Relaxed structures from a DFT study of the reaction Si2H6* → SiH3SiH2* + H* on Mo(110) precovered with 8.0 O per nm²

They can include metastable forms and reference structures, such as a clean host or a free molecule. Learned potentials proposed many of the starting structures, and made any amorphous part.

A slab (Mo64O9), relaxed in rev-vdW-DF2 with the first 32 atoms held:
73
Lattice="10.9074 0 0 -3.6358 10.2836 0 0 0 22.5" pbc="T T F"
Mo 0 0 6
Mo 2.727 0 6
Mo 5.454 0 6
Mo 8.181 0 6
Mo -0.909 2.571 6
Mo 1.818 2.571 6
Mo 4.545 2.571 6
Mo 7.272 2.571 6
Mo -1.818 5.142 6
Mo 0.909 5.142 6
Mo 3.636 5.142 6
Mo 6.363 5.142 6
Mo -2.727 7.713 6
Mo 0 7.713 6
Mo 2.727 7.713 6
Mo 5.454 7.713 6
Mo 0.909 1.285 8.226
Mo 3.636 1.285 8.226
Mo 6.363 1.285 8.226
Mo 9.089 1.285 8.226
Mo 0 3.856 8.226
Mo 2.727 3.856 8.226
Mo 5.454 3.856 8.226
Mo 8.181 3.856 8.226
Mo -0.909 6.427 8.226
Mo 1.818 6.427 8.226
Mo 4.545 6.427 8.226
Mo 7.272 6.427 8.226
Mo -1.818 8.998 8.226
Mo 0.909 8.998 8.226
Mo 3.636 8.998 8.226
Mo 6.363 8.998 8.226
Mo 10.895 0.024 10.423
Mo 9.986 2.588 10.431
Mo 0.868 5.136 10.444
Mo 9.079 5.148 10.418
Mo -2.731 7.725 10.444
Mo 5.44 0.009 10.498
Mo 8.184 0.011 10.488
Mo 1.794 2.571 10.451
Mo 4.523 2.586 10.492
Mo 7.278 2.583 10.493
Mo 3.605 5.15 10.494
Mo 6.364 5.151 10.494
Mo -0.021 7.716 10.468
Mo 2.703 7.726 10.488
Mo 5.456 7.724 10.491
Mo -0.923 10.274 10.46
Mo 0.872 1.312 12.564
Mo 3.556 1.405 12.641
Mo -0.023 3.899 12.575
Mo -0.952 6.431 12.63
Mo 1.788 6.544 12.631
Mo -1.912 9.058 12.59
Mo 9.113 1.169 12.692
Mo 6.301 1.357 12.739
Mo 8.217 3.752 12.692
Mo 5.385 3.907 12.743
Mo 2.622 4.032 12.68
Mo 7.28 6.299 12.676
Mo 6.378 8.876 12.688
Mo 3.551 9.048 12.73
Mo 4.47 6.475 12.754
Mo 0.814 9.232 12.831
O -0.517 8.064 13.789
O 7.823 2.137 13.887
O 4.895 2.241 13.886
O 6.901 4.693 13.888
O 4.003 4.808 13.913
O 5.987 7.261 13.886
O 3.082 7.383 13.903
O 5.082 9.836 13.879
O 2.235 9.999 13.951
